Relaxed point defects in Y2CuAg (P4/mmm)

Each is one defect in a periodic cell, named by the atoms that it adds and removes. Nearby atoms may have rearranged, and its site needn't be the most stable one. Unless it was free, the lattice is the bulk crystal's, which may come from another functional.

One Cu vacancy (Ag12Cu11Y24), relaxed in r2SCAN:
47
Lattice="7.061 -3.5305 -7.1471 7.061 3.5305 7.1471 3.5305 -7.061 7.1471" pbc="T T T"
Y 7.06 -3.527 -5.457
Ag 8.837 -5.3 -3.555
Ag 8.827 -1.762 -3.547
Y 7.056 -3.535 -1.692
Y 10.593 -3.533 -1.694
Cu 8.834 -8.804 -0.005
Cu 5.294 -5.306 0.049
Cu 8.829 -5.311 -0.007
Cu 12.36 -5.281 0.014
Cu 8.828 -1.755 -0.049
Cu 12.361 -1.796 0.017
Cu 5.293 -1.75 0.007
Y 7.062 -7.067 1.691
Y 10.595 -7.064 1.688
Y 3.529 -3.528 1.694
Y 7.066 -3.526 1.692
Y 10.586 -3.529 1.694
Y 14.126 -3.53 1.696
Y 3.526 0.002 1.691
Y 7.066 -0.001 1.691
Y 10.592 0 1.689
Ag 5.295 -5.299 3.547
Ag 12.366 -1.753 3.54
Ag 8.818 -8.815 3.582
Ag 8.835 -5.307 3.565
Ag 12.356 -5.303 3.565
Ag 5.285 -1.761 3.555
Ag 8.817 -1.777 3.607
Y 7.058 -7.058 5.459
Y 10.59 -7.055 5.456
Y 14.129 -7.056 5.459
Y 3.535 -3.532 5.456
Y 7.063 -3.534 5.457
Y 10.591 -3.53 5.458
Y 14.117 -3.529 5.456
Y 7.057 0 5.451
Y 10.597 -0.002 5.454
Cu 12.357 -5.296 7.147
Cu 8.822 -1.735 7.13
Cu 8.823 1.75 7.133
Cu 8.819 -5.318 7.152
Y 7.064 -3.531 8.83
Y 10.585 -3.535 8.835
Ag 8.834 -5.281 10.72
Ag 12.358 -5.288 10.729
Ag 8.819 -1.78 10.721
Y 10.588 -3.53 12.611
